Relaxed structures from a DFT study of an O vacancy near the interface of amorphous Al2O3 on amorphous SiO2

They can include metastable forms and reference structures, such as a clean host or a free molecule. Learned potentials proposed many of the starting structures, and made any amorphous part.

A periodic cell (Al52O147Si35), relaxed in r2SCAN:
234
Lattice="11 0 0 0 11 0 0 0 24.3453" pbc="T T T"
Al 2.586 2.954 0.149
Al 5.277 0.928 0.226
Si 9.084 4.993 0.234
O 3.01 6.197 0.15
Al 2.322 8.003 0.196
Si 7.148 7.411 0.258
O 1.248 1.87 0.364
O 4.081 8.659 0.426
Al 0.978 0.064 0.608
Al 6.133 4.824 0.551
O 4.088 2.149 0.696
O 9.216 1.795 1.14
O 1.82 9.639 1.054
O 7.734 4.378 1.198
O 6.054 6.548 1.171
Al 9.89 7.716 1.263
O 8.112 8.254 1.318
Al 10.824 2.225 1.389
O 9.732 5.975 1.587
O 2.707 3.964 1.68
O 5.175 0.043 1.804
O 1.701 7.351 1.765
Al 2.451 5.76 1.96
Al 4.427 9.464 1.992
O 5.479 4.179 2.094
O 0.313 0.52 2.209
Al 4.141 3.085 2.28
O 0.057 3.503 2.538
Al 8.441 1.295 2.557
O 10.545 8.68 2.566
Al 1.427 8.84 2.68
O 5.723 8.462 2.813
Al 7.435 9.099 2.795
O 7.498 10.832 2.806
Al 5.442 6.625 2.868
Al 7.204 4.104 2.955
Al 10.355 5.134 3.001
O 7.048 2.276 3.152
O 3.737 6.289 3.168
O 3.163 9.63 3.208
Al 5.894 0.867 3.281
O 1.297 5.388 3.442
O 4.415 1.964 3.636
O 8.831 4.284 3.758
Al 0.265 0.788 3.92
Al 1.234 3.585 3.915
O 6.47 5.642 3.945
O 9.571 1.383 3.962
O 8.343 8.42 4.093
O 1.635 1.85 4.16
O 10.045 6.351 4.236
Al 10.208 8.076 4.296
O 1.033 8.489 4.435
O 2.88 3.906 4.531
Al 2.924 5.682 4.736
Al 3.859 10.172 4.741
O 5.533 10.775 4.673
Al 3.264 2.208 5.072
Al 9.405 2.486 5.315
O 10.962 3.437 5.317
Al 9.092 5.288 5.332
O 0.234 10.793 5.411
O 3.056 0.426 5.67
O 3.54 8.717 5.677
O 4.366 5.68 5.778
Al 6.183 5.962 5.752
Al 7.88 8.248 5.813
Al 1.833 8.27 5.96
O 8.463 3.72 6.14
O 7.984 6.439 6.067
O 6.074 7.753 6.126
O 9.85 8.385 6.15
O 7.965 10.071 6.121
Al 6.481 0.035 6.223
O 1.958 6.543 6.159
Al 9.678 10.479 6.408
O 6.605 1.691 6.537
Al 1.578 0.107 6.567
O 9.596 1.322 6.639
O 10.317 5.537 6.665
O 3.6 2.869 6.754
Al 4.71 8.488 6.949
Al 10.984 3.99 7.007
O 6.099 4.599 6.992
Al 7.132 3.19 7.139
Al 4.333 4.547 7.245
O 1.646 9.478 7.348
O 5.576 9.994 7.256
O 1.583 4.223 7.63
Al 9.818 6.944 7.595
O 1.273 1.443 7.66
Al 1.857 5.942 7.893
O 10.07 10.55 8.15
Al 2.527 2.782 8.244
Al 10.523 1.354 8.298
O 3.583 5.908 8.316
O 10.158 3.156 8.352
O 0.447 6.97 8.459
O 8.748 8.155 8.483
O 3.982 8.778 8.568
O 8.732 5.725 8.736
O 7.371 3.314 8.941
O 4.257 3.664 8.997
Al 2.395 9.389 9.015
Al 5.685 9.646 9.006
Al 8.907 9.75 9.197
Al 8.989 4.075 9.327
O 7.297 10.431 9.307
Al 7.746 7.026 9.393
O 6.218 7.945 9.602
O 5.034 0.167 9.703
Al 5.847 3.677 9.831
O 1.922 2.73 9.919
O 2.398 10.87 9.958
O 10.822 1.069 10.147
Al 3.745 5.341 10.108
O 1.76 5.457 10.092
Al 0.67 6.882 10.236
O 1.882 8.211 10.309
O 5.644 5.319 10.389
Al 6.651 0.685 10.509
Al 1.564 1.252 10.812
O 9.513 9.899 10.8
O 8.282 1.26 10.904
O 9.774 4.176 10.878
O 5.912 2.436 11.102
O 7.783 6.777 11.125
O 4.001 6.874 11.115
Al 4.009 10.849 11.095
Si 9.641 0.446 11.175
Al 1.516 3.975 11.245
Al 5.862 6.996 11.216
O 10.317 7.281 11.174
Si 2.932 7.992 11.617
O 3.312 4.172 11.665
O 3.694 9.335 11.851
O 5.801 10.94 11.929
O 3.067 0.996 12.051
Si 9.053 7.103 12.14
O 0.932 2.396 12.179
O 7.586 4.006 12.232
Si 9.169 4.314 12.379
O 0.894 5.016 12.536
Si 6.426 2.991 12.601
O 10.182 0.643 12.685
O 2.003 7.408 12.784
O 6.019 7.793 12.778
O 9.254 5.777 13.037
O 8.587 8.284 13.132
Si 10.777 2.025 13.303
O 5.296 3.898 13.321
Si 3.688 4.044 13.267
O 9.731 3.221 13.396
Si 6.083 0.265 13.492
O 6.843 1.714 13.505
Si 1.619 6.008 13.556
Si 3.223 1.116 13.689
Si 7.09 8.438 13.792
O 3.1 2.702 13.985
O 3.041 5.318 14.031
O 6.893 10.042 14.112
O 4.638 0.512 14.171
O 2.105 0.214 14.41
O 0.139 1.747 14.841
O 0.646 6.407 14.76
O 7.054 7.742 15.248
Si 1.068 0.655 15.583
Si 10.966 6.556 16.207
O 0.267 10.416 16.189
O 10.335 8.036 16.416
O 9.79 5.467 16.469
O 1.898 1.375 16.739
Si 6.856 7.863 16.843
O 5.377 7.312 17.202
O 1.133 6.343 17.292
O 7.072 9.441 17.289
Si 10.677 9.366 17.273
O 8.127 1.214 17.617
O 1.791 3.819 17.571
O 7.779 6.752 17.572
Si 8.826 5.546 17.785
O 3.184 8.351 17.9
Si 1.917 2.297 18.045
O 8.179 4.039 17.985
O 9.421 10.001 18.04
Si 7.937 10.611 18.076
Si 1.853 5.28 18.25
O 3.405 5.743 18.318
Si 4.214 7.157 18.282
O 0.689 8.983 18.46
Si 7.979 2.54 18.617
O 3.315 2.031 18.82
O 9.726 6.099 19.022
Si 2.193 9.007 18.988
O 0.738 1.865 19.084
O 6.488 2.299 19.248
O 2.611 10.533 19.192
O 7.238 10.771 19.542
O 1.063 5.185 19.674
O 4.748 7.342 19.816
Si 3.298 0.805 19.884
O 9.003 2.428 19.888
Si 6.305 0.958 20.168
O 4.791 0.431 20.256
Si 10.641 5.706 20.305
O 2.357 8.133 20.353
Si 0.738 1.484 20.675
O 10.774 0.23 20.956
Si 3.694 7.511 21.049
O 2.296 1.221 21.109
O 9.638 4.697 21.079
Si 9.543 3.124 21.267
O 0.024 6.746 21.448
O 0.081 2.671 21.542
O 6.637 1.31 21.678
O 3.473 6.127 21.841
O 10.127 9.017 21.923
O 4.342 8.563 22.082
Si 10.137 10.573 22.304
O 8.599 2.747 22.523
Si 0.084 7.888 22.582
O 8.658 0.11 22.702
Si 7.718 1.42 22.864
O 1.625 8.189 22.974
O 2.668 3.964 23.137
Si 3.579 5.282 23.216
Si 4.949 9.15 23.415
O 4.866 10.726 23.425
O 5.112 4.848 23.541
O 0.05 10.79 23.586
O 6.424 8.501 23.685
O 7.963 6.219 23.905
O 10.412 7.591 24.017
O 6.836 1.561 24.21

A periodic cell (Al52O147Si35, charge -1, net moment 1 μB), relaxed in r2SCAN:
234
Lattice="11 0 0 0 11 0 0 0 24.3453" pbc="T T T"
Al 2.451 2.857 0.039
Al 5.427 1.049 0.075
O 0.858 2.091 0.161
Si 7.09 7.367 0.242
O 3.977 8.993 0.225
O 3.025 6.142 0.307
O 4.084 2.155 0.372
Si 8.889 5.024 0.391
Al 5.932 4.81 0.596
O 2.184 10.654 0.625
Al 10.38 2.975 0.74
Al 0.46 0.448 0.84
O 9.634 1.44 1.191
O 7.574 4.34 1.169
O 6.013 6.531 1.178
Al 9.838 7.709 1.175
O 8.088 8.287 1.19
O 1.83 8.166 1.542
O 9.511 6.008 1.599
Al 3.688 10.258 1.564
O 5.13 0.265 1.685
O 2.561 3.507 1.704
Al 2.366 6.483 1.87
Al 4.13 2.877 2.107
O 5.355 4.083 2.07
O 10.854 3.583 2.334
O 10.499 8.486 2.549
Al 8.534 1.264 2.551
O 0.471 10.899 2.562
O 7.505 10.843 2.708
O 1.167 5.576 2.793
Al 7.423 9.096 2.78
Al 1.188 9.25 2.843
Al 5.389 6.82 2.909
O 5.817 8.486 2.911
O 7.097 2.275 3.043
Al 7.082 4.126 3.003
Al 10.289 5.181 2.964
Al 1.495 3.716 3.103
O 3.003 9.973 3.144
Al 5.928 0.881 3.234
O 3.629 6.558 3.178
O 4.382 1.976 3.602
O 8.721 4.422 3.682
O 1.601 2.047 3.889
O 6.305 5.623 3.905
Al 0.279 0.922 3.986
O 9.556 1.398 3.986
O 8.388 8.406 4.058
O 10.18 6.271 4.32
Al 10.181 8.003 4.312
O 2.732 4.12 4.354
O 0.947 8.591 4.478
O 5.541 10.848 4.648
Al 3.012 5.798 4.737
Al 3.832 10.346 4.657
Al 3.115 2.393 4.96
Al 9.107 5.202 5.336
O 10.827 3.305 5.446
Al 9.351 2.379 5.45
O 0.224 10.929 5.493
O 2.968 0.589 5.59
O 3.531 8.858 5.585
Al 6.184 5.963 5.739
O 4.369 5.729 5.806
Al 7.855 8.232 5.764
Al 1.848 8.369 5.942
O 7.967 6.405 5.97
O 8.331 3.674 6.069
O 1.953 6.617 6.067
O 6.068 7.762 6.101
O 7.954 10.052 6.09
Al 6.484 0.051 6.207
O 9.815 8.351 6.179
Al 9.672 10.427 6.458
Al 1.591 0.189 6.606
O 6.523 1.694 6.591
O 3.475 3.021 6.665
O 10.264 5.497 6.725
O 9.441 1.235 6.771
Al 4.698 8.549 6.868
Al 10.947 3.945 7.045
O 6.067 4.632 7.027
Al 7.064 3.194 7.161
Al 4.306 4.585 7.258
O 1.666 9.538 7.345
O 5.584 10.016 7.25
Al 9.795 6.935 7.615
O 1.236 1.488 7.723
O 1.509 4.276 7.705
Al 1.818 5.994 7.777
O 10.104 10.484 8.205
Al 10.473 1.323 8.345
Al 2.487 2.842 8.253
O 3.504 5.902 8.334
O 10.097 3.122 8.395
O 0.443 6.973 8.461
O 8.748 8.129 8.543
O 3.982 8.774 8.524
O 8.69 5.705 8.758
O 7.323 3.308 8.969
O 4.217 3.642 8.978
Al 2.402 9.391 9.004
Al 5.684 9.625 8.993
Al 8.913 9.721 9.246
O 7.302 10.411 9.325
Al 8.947 4.06 9.356
Al 7.709 7.006 9.411
O 5.033 0.14 9.718
O 6.199 7.945 9.664
Al 5.792 3.658 9.845
O 1.9 2.749 9.952
O 2.397 10.86 9.981
Al 3.684 5.361 10.128
O 10.802 1.047 10.197
O 1.745 5.468 10.236
Al 0.666 6.885 10.234
O 1.875 8.223 10.321
O 5.589 5.298 10.42
Al 6.645 0.658 10.515
Al 1.556 1.25 10.808
O 9.742 4.162 10.913
O 9.487 9.883 10.865
O 8.263 1.244 10.955
O 5.89 2.419 11.129
O 3.988 6.887 11.138
Al 3.995 10.828 11.098
Si 9.623 0.431 11.228
O 7.77 6.753 11.154
Al 5.842 6.979 11.247
O 10.322 7.259 11.208
Al 1.507 3.968 11.302
Si 2.91 7.997 11.633
O 3.312 4.144 11.713
O 3.658 9.341 11.914
O 5.799 10.906 11.945
O 3.087 1.008 12.053
O 0.927 2.368 12.209
Si 9.046 7.082 12.156
O 7.566 3.99 12.289
Si 9.149 4.298 12.413
Si 6.414 2.955 12.624
O 10.156 0.637 12.746
O 0.899 4.937 12.664
O 1.997 7.377 12.797
O 6.009 7.732 12.845
O 9.248 5.763 13.07
O 8.578 8.255 13.169
Si 10.772 2.024 13.329
Si 3.69 4.012 13.303
O 9.716 3.211 13.437
O 5.292 3.845 13.38
Si 6.069 0.23 13.505
O 6.835 1.675 13.531
Si 1.657 5.984 13.59
Si 3.219 1.096 13.685
Si 7.085 8.402 13.832
O 3.086 2.674 14.03
O 3.083 5.305 14.076
O 4.624 0.482 14.191
O 6.864 10.004 14.152
O 2.086 0.177 14.381
O 0.738 6.435 14.823
O 0.172 1.776 14.873
O 7.084 7.731 15.315
Si 1.062 0.621 15.555
O 0.172 10.417 16.127
Si 0.066 6.504 16.262
O 9.861 5.436 16.462
O 10.462 7.98 16.553
O 1.941 1.227 16.753
Si 6.919 7.8 16.911
O 5.48 7.161 17.3
Si 10.746 9.381 17.294
O 1.195 6.174 17.359
O 7.114 9.374 17.409
O 8.247 1.139 17.645
O 7.901 6.723 17.624
O 1.664 3.605 17.74
Si 8.915 5.483 17.78
O 3.194 8.072 17.836
O 8.269 3.975 17.924
Si 1.897 2.063 18.113
O 9.483 9.918 18.134
Si 8.008 10.553 18.151
Si 1.912 5.099 18.304
O 3.491 5.491 18.29
Si 4.259 6.937 18.303
O 0.869 9.189 18.422
Si 8.089 2.501 18.587
O 3.304 1.922 18.904
Si 2.36 8.928 18.91
O 0.775 1.379 19.101
O 9.809 5.918 19.064
O 3.114 10.331 19.075
O 6.583 2.303 19.179
O 7.325 10.8 19.62
O 1.199 5.126 19.768
Si 3.445 0.654 19.909
O 9.109 2.438 19.884
O 4.717 7.172 19.854
Si 6.431 1.042 20.203
Si 10.762 5.634 20.341
O 2.371 8.102 20.302
O 4.931 0.559 20.432
Si 0.814 1.177 20.73
O 2.357 0.829 21.118
Si 3.687 7.528 21.073
Si 9.782 3.032 21.246
O 9.858 4.621 21.232
O 10.793 0.094 21.328
O 0.33 2.573 21.365
O 0.087 6.796 21.369
O 6.869 1.6 21.628
O 4.333 8.731 21.943
O 3.386 6.261 21.999
O 9.868 8.864 22.114
O 9.025 2.572 22.616
Si 0.035 7.83 22.587
Si 10.008 10.391 22.577
O 8.535 0.009 22.807
O 1.499 8.476 22.829
Si 7.847 1.462 22.884
O 2.527 4.037 23.156
Si 3.483 5.322 23.326
Si 5.023 9.224 23.298
O 5.308 10.78 23.272
O 5.033 4.842 23.508
O 6.341 8.308 23.547
O 7.977 6.184 23.88
O 10.576 7.29 24.032
O 10.776 10.399 23.99
O 6.995 1.76 24.213
Al 2.146 8.96 24.319

A periodic cell (Al52O147Si35), relaxed in r2SCAN:
234
Lattice="11 0 0 0 11 0 0 0 24.3453" pbc="T T T"
Al 2.369 8.494 0.022
Al 5.358 1.022 0.096
Al 2.446 2.913 0.114
O 2.878 6.363 0.212
Si 7.14 7.338 0.238
O 0.937 2.014 0.296
O 4.169 8.782 0.32
O 4.027 2.141 0.449
Si 8.942 4.985 0.409
Al 5.976 4.79 0.598
O 2.342 10.375 0.576
Al 0.806 0.271 0.74
Al 10.391 2.892 0.792
O 9.389 1.56 1.155
O 7.608 4.321 1.194
O 6.046 6.519 1.179
Al 9.847 7.698 1.213
O 8.096 8.261 1.226
O 9.549 5.985 1.624
Al 3.795 10.073 1.59
O 5.123 0.226 1.71
O 1.872 8.058 1.673
O 2.602 3.653 1.75
Al 2.369 6.373 1.931
Al 4.136 2.908 2.149
O 5.388 4.08 2.082
O 10.891 3.559 2.357
O 0.567 10.883 2.488
Al 8.481 1.271 2.565
O 10.507 8.504 2.575
Al 7.411 9.082 2.795
O 7.479 10.83 2.752
O 1.175 5.549 2.919
Al 5.42 6.78 2.909
O 5.8 8.464 2.937
Al 1.222 9.216 2.859
Al 7.104 4.104 3.012
Al 10.295 5.145 2.996
O 7.062 2.264 3.123
Al 1.497 3.693 3.168
O 3.668 6.462 3.183
O 3.04 9.918 3.165
Al 5.907 0.86 3.252
O 4.377 1.971 3.618
O 8.741 4.374 3.707
Al 0.293 0.886 3.917
O 1.624 2.009 3.886
O 6.341 5.608 3.926
O 9.577 1.372 3.959
O 8.379 8.395 4.073
O 10.154 6.268 4.327
Al 10.181 7.997 4.319
O 2.737 4.08 4.419
O 0.959 8.566 4.498
Al 3.84 10.304 4.678
O 5.532 10.834 4.673
Al 3.014 5.763 4.77
Al 3.129 2.351 4.981
Al 9.383 2.388 5.404
O 10.85 3.334 5.405
Al 9.113 5.195 5.353
O 0.228 10.904 5.446
O 2.971 0.548 5.599
O 3.538 8.818 5.606
O 4.385 5.715 5.819
Al 6.201 5.947 5.755
Al 7.867 8.224 5.783
O 7.982 6.399 6.001
Al 1.851 8.341 5.958
O 8.359 3.659 6.079
O 1.973 6.6 6.112
O 6.082 7.74 6.143
O 7.957 10.048 6.095
Al 6.486 0.04 6.218
O 9.823 8.353 6.176
Al 9.676 10.434 6.435
Al 1.572 0.161 6.584
O 6.535 1.679 6.606
O 9.478 1.243 6.731
O 3.507 2.974 6.679
O 10.281 5.491 6.732
Al 4.708 8.534 6.883
Al 10.965 3.936 7.024
O 6.083 4.608 7.025
Al 7.09 3.177 7.163
Al 4.321 4.559 7.267
O 1.665 9.521 7.343
O 5.584 10.003 7.255
Al 9.8 6.927 7.613
O 1.248 1.467 7.699
O 1.533 4.247 7.68
Al 1.825 5.96 7.832
Al 2.501 2.817 8.245
O 10.105 10.488 8.18
Al 10.488 1.321 8.331
O 3.527 5.887 8.335
O 10.114 3.118 8.376
O 0.45 6.983 8.455
O 8.742 8.13 8.519
O 3.975 8.756 8.517
O 8.697 5.706 8.756
O 7.345 3.303 8.965
O 4.238 3.625 8.973
Al 2.406 9.39 9.008
Al 5.692 9.618 8.997
Al 8.918 9.722 9.227
Al 8.967 4.057 9.346
O 7.306 10.406 9.316
Al 7.725 7.009 9.416
O 6.202 7.933 9.636
O 5.036 0.128 9.711
Al 5.813 3.658 9.839
O 1.909 2.739 9.934
O 2.406 10.866 9.96
Al 3.7 5.346 10.13
O 10.814 1.042 10.176
O 1.738 5.464 10.176
Al 0.664 6.89 10.235
O 1.879 8.22 10.309
O 5.602 5.299 10.401
Al 6.652 0.656 10.512
Al 1.563 1.249 10.808
O 9.502 9.878 10.84
O 8.275 1.238 10.93
O 9.772 4.165 10.894
O 5.896 2.411 11.109
O 7.766 6.756 11.15
O 3.989 6.878 11.129
Al 4.007 10.835 11.101
Si 9.635 0.426 11.21
Al 5.846 6.977 11.241
O 10.306 7.262 11.185
Al 1.497 3.969 11.276
Si 2.915 7.992 11.624
O 3.307 4.156 11.681
O 3.674 9.333 11.88
O 5.8 10.915 11.938
O 3.072 0.995 12.052
O 0.926 2.377 12.19
O 7.578 3.987 12.233
Si 9.044 7.085 12.154
Si 9.16 4.298 12.39
Si 6.423 2.964 12.602
O 0.895 4.961 12.62
O 10.174 0.632 12.723
O 1.985 7.386 12.778
O 6.009 7.753 12.822
O 9.249 5.759 13.054
O 8.577 8.258 13.159
Si 10.775 2.022 13.317
O 5.298 3.868 13.335
Si 3.693 4.027 13.276
O 9.713 3.204 13.411
Si 6.076 0.243 13.5
O 6.842 1.69 13.513
Si 1.643 5.992 13.576
Si 3.219 1.106 13.688
Si 7.082 8.413 13.823
O 3.095 2.69 14
O 3.076 5.317 14.044
O 6.875 10.018 14.136
O 4.63 0.498 14.178
O 2.096 0.198 14.403
O 0.716 6.424 14.807
O 0.169 1.78 14.858
O 7.067 7.74 15.297
Si 1.061 0.644 15.571
O 0.184 10.436 16.146
Si 0.035 6.527 16.247
O 9.835 5.458 16.463
O 10.429 8.008 16.506
O 1.918 1.284 16.764
Si 6.894 7.825 16.896
O 1.168 6.23 17.349
O 5.446 7.198 17.274
Si 10.716 9.389 17.287
O 7.086 9.402 17.377
O 8.214 1.169 17.644
O 7.867 6.747 17.614
O 1.637 3.665 17.732
Si 8.884 5.511 17.779
O 8.234 4.004 17.93
O 3.179 8.135 17.852
Si 1.866 2.127 18.12
O 9.45 9.941 18.109
Si 7.975 10.578 18.132
Si 1.878 5.156 18.302
O 3.457 5.547 18.292
Si 4.237 6.985 18.29
O 0.81 9.15 18.437
Si 8.049 2.527 18.591
O 3.27 1.982 18.917
Si 2.313 8.963 18.922
O 0.734 1.469 19.112
O 9.778 5.964 19.059
O 2.997 10.4 19.078
O 6.542 2.316 19.183
O 7.28 10.805 19.598
O 1.164 5.182 19.767
O 4.713 7.208 19.842
Si 3.388 0.706 19.914
O 9.063 2.471 19.891
Si 6.384 1.041 20.189
Si 10.723 5.683 20.342
O 2.367 8.146 20.323
O 4.88 0.553 20.412
Si 0.763 1.237 20.735
O 2.311 0.906 21.131
Si 3.679 7.531 21.058
O 9.815 4.667 21.225
O 10.745 0.127 21.291
Si 9.713 3.079 21.256
O 0.256 2.603 21.422
O 0.048 6.836 21.386
O 6.808 1.569 21.628
O 3.365 6.229 21.946
O 4.338 8.659 22.014
O 9.877 8.91 22.163
O 8.914 2.65 22.611
Si 0.034 7.861 22.617
Si 9.991 10.454 22.577
O 8.514 0.062 22.835
Si 7.784 1.497 22.893
O 1.525 8.422 22.89
O 2.438 4.107 23.25
Si 3.412 5.382 23.321
Si 5.096 9.151 23.326
O 5.263 10.722 23.332
O 6.457 8.285 23.503
O 4.931 4.886 23.612
O 8.01 6.134 23.899
O 10.786 10.513 23.962
O 10.568 7.312 24.064
O 6.869 1.812 24.184

A periodic cell (Al52O147Si35, charge +1, net moment 1 μB), relaxed in r2SCAN:
234
Lattice="11 0 0 0 11 0 0 0 24.3453" pbc="T T T"
Al 2.425 8.377 0.03
Al 5.333 1 0.123
Al 2.471 2.898 0.121
O 2.85 6.346 0.196
Si 7.083 7.422 0.223
O 1.016 1.895 0.322
Si 8.812 5.163 0.347
O 4.229 8.68 0.322
O 4.035 2.148 0.484
Al 5.939 4.788 0.551
O 2.46 10.268 0.583
Al 0.959 0.129 0.732
Al 10.491 2.622 0.853
O 9.272 1.527 1.124
O 7.617 4.304 1.065
O 6.04 6.516 1.146
Al 9.846 7.751 1.191
O 8.077 8.279 1.228
O 9.532 5.989 1.564
Al 3.894 9.931 1.642
O 5.124 0.193 1.729
O 2.594 3.679 1.747
O 1.866 7.997 1.681
Al 2.345 6.309 1.933
O 5.409 4.083 2.053
Al 4.13 2.93 2.165
O 10.871 3.571 2.231
O 0.625 10.833 2.474
Al 8.44 1.258 2.589
O 10.504 8.496 2.579
Al 7.373 9.083 2.811
O 7.456 10.824 2.792
O 1.117 5.514 2.897
Al 5.387 6.77 2.893
O 5.738 8.475 2.858
Al 1.254 9.155 2.885
Al 7.078 4.099 3.009
Al 10.262 5.138 2.957
O 7.038 2.266 3.122
Al 1.47 3.689 3.17
O 3.643 6.421 3.18
O 3.057 9.839 3.185
Al 5.873 0.857 3.274
O 4.368 1.986 3.621
O 8.727 4.369 3.631
Al 0.312 0.825 3.904
O 9.611 1.377 3.91
O 1.592 2.006 3.853
O 6.331 5.612 3.894
O 8.342 8.372 4.062
O 10.116 6.26 4.282
Al 10.161 7.986 4.324
O 2.71 4.073 4.412
O 0.957 8.512 4.513
Al 3.824 10.267 4.706
O 5.505 10.818 4.681
Al 3.002 5.747 4.809
Al 3.112 2.342 4.98
O 10.829 3.4 5.336
Al 9.112 5.183 5.332
Al 9.4 2.386 5.37
O 0.224 10.867 5.428
O 2.936 0.534 5.571
O 3.525 8.788 5.636
Al 6.2 5.935 5.749
O 4.395 5.687 5.807
Al 7.858 8.211 5.789
O 8.341 3.642 6.01
O 7.969 6.382 5.967
Al 1.835 8.306 5.993
O 6.071 7.729 6.134
O 7.948 10.043 6.078
Al 6.476 0.025 6.226
O 1.975 6.569 6.152
O 9.805 8.346 6.161
Al 9.663 10.427 6.428
Al 1.557 0.138 6.586
O 6.541 1.667 6.584
O 9.502 1.246 6.689
O 3.511 2.956 6.661
O 10.266 5.499 6.712
Al 4.703 8.508 6.91
Al 10.978 3.954 6.987
O 6.095 4.592 7.006
Al 7.103 3.163 7.142
Al 4.336 4.537 7.267
O 5.58 9.984 7.259
O 1.651 9.51 7.355
Al 9.799 6.917 7.63
O 1.243 1.466 7.673
O 1.545 4.234 7.653
Al 1.841 5.937 7.914
Al 2.509 2.803 8.235
O 10.089 10.501 8.167
Al 10.491 1.331 8.32
O 10.112 3.129 8.329
O 3.566 5.877 8.332
O 0.442 6.984 8.459
O 8.734 8.135 8.507
O 3.966 8.754 8.532
O 8.695 5.714 8.747
O 7.36 3.3 8.941
O 4.257 3.601 8.95
Al 2.403 9.395 9.023
Al 5.689 9.622 9.008
Al 8.915 9.726 9.228
Al 8.976 4.061 9.329
O 7.305 10.41 9.313
Al 7.721 7.015 9.417
O 6.198 7.936 9.635
O 5.037 0.139 9.705
Al 5.829 3.655 9.823
O 1.91 2.743 9.916
O 2.404 10.88 9.954
Al 3.727 5.35 10.133
O 1.745 5.474 10.106
O 10.815 1.059 10.159
Al 0.658 6.901 10.245
O 1.879 8.222 10.316
O 5.613 5.299 10.388
Al 6.654 0.665 10.51
Al 1.564 1.261 10.807
O 9.515 9.89 10.832
O 8.281 1.246 10.921
O 9.787 4.175 10.872
O 5.903 2.415 11.095
O 7.763 6.766 11.149
O 3.993 6.875 11.136
Al 4.012 10.851 11.101
Si 9.642 0.439 11.202
Al 1.496 3.983 11.248
O 10.296 7.28 11.177
Al 5.851 6.982 11.252
Si 2.925 8 11.629
O 3.304 4.17 11.657
O 3.693 9.339 11.859
O 5.801 10.929 11.934
O 3.06 0.994 12.056
O 0.931 2.407 12.174
O 7.586 3.993 12.201
Si 9.041 7.097 12.156
Si 9.166 4.308 12.369
Si 6.429 2.976 12.587
O 0.899 5.017 12.561
O 10.195 0.648 12.709
O 1.994 7.416 12.792
O 6.013 7.758 12.832
O 9.252 5.765 13.042
O 8.578 8.268 13.162
Si 10.786 2.043 13.306
O 5.301 3.888 13.304
Si 3.695 4.038 13.256
O 9.719 3.219 13.394
Si 6.08 0.258 13.497
O 6.843 1.706 13.504
Si 1.643 6.009 13.564
Si 3.22 1.115 13.692
Si 7.086 8.427 13.831
O 3.102 2.703 13.985
O 3.07 5.322 14.022
O 6.88 10.033 14.132
O 4.634 0.509 14.174
O 2.103 0.215 14.427
O 0.185 1.813 14.847
O 0.714 6.411 14.805
O 7.08 7.767 15.313
Si 1.047 0.662 15.576
O 0.137 10.461 16.119
Si 0.041 6.535 16.248
O 9.841 5.468 16.476
O 10.444 8.018 16.51
O 1.877 1.27 16.805
Si 6.907 7.846 16.911
O 5.461 7.211 17.286
Si 10.716 9.412 17.276
O 1.169 6.242 17.359
O 7.093 9.42 17.409
O 7.879 6.763 17.629
O 8.252 1.184 17.707
O 1.654 3.672 17.739
Si 8.889 5.52 17.79
O 3.197 8.166 17.856
O 8.254 4.01 17.959
Si 1.868 2.138 18.145
O 9.459 9.938 18.133
Si 7.99 10.587 18.169
Si 1.885 5.166 18.303
O 3.46 5.567 18.293
Si 4.243 7.002 18.288
O 0.841 9.218 18.405
Si 8.07 2.546 18.638
O 3.28 1.981 18.927
Si 2.323 8.988 18.923
O 9.771 5.952 19.085
O 0.739 1.523 19.175
O 6.562 2.338 19.224
O 3.031 10.401 19.164
O 7.29 10.817 19.638
O 1.171 5.18 19.776
O 4.704 7.212 19.85
Si 3.413 0.734 19.956
O 9.063 2.513 19.972
Si 6.411 1.065 20.229
Si 10.736 5.694 20.349
O 2.335 8.134 20.309
O 4.901 0.608 20.477
Si 0.788 1.268 20.788
Si 3.644 7.521 21.039
O 2.342 0.966 21.178
O 10.806 0.121 21.345
Si 9.721 3.115 21.328
O 9.856 4.701 21.299
O 0.052 6.876 21.363
O 0.245 2.599 21.525
O 6.873 1.601 21.66
O 3.313 6.215 21.926
O 4.288 8.639 22.021
O 9.867 8.928 22.201
Si 0.025 7.864 22.615
Si 10.025 10.466 22.614
O 8.927 2.739 22.736
O 8.574 0.124 22.887
O 1.512 8.403 22.936
Si 7.803 1.535 22.954
O 2.39 4.087 23.258
Si 3.367 5.364 23.288
Si 5.061 9.164 23.302
O 5.178 10.735 23.332
O 6.472 8.375 23.465
O 4.886 4.869 23.581
O 7.945 6.242 23.817
O 10.521 7.268 24.041
O 10.808 10.485 24.017
O 6.838 1.802 24.217
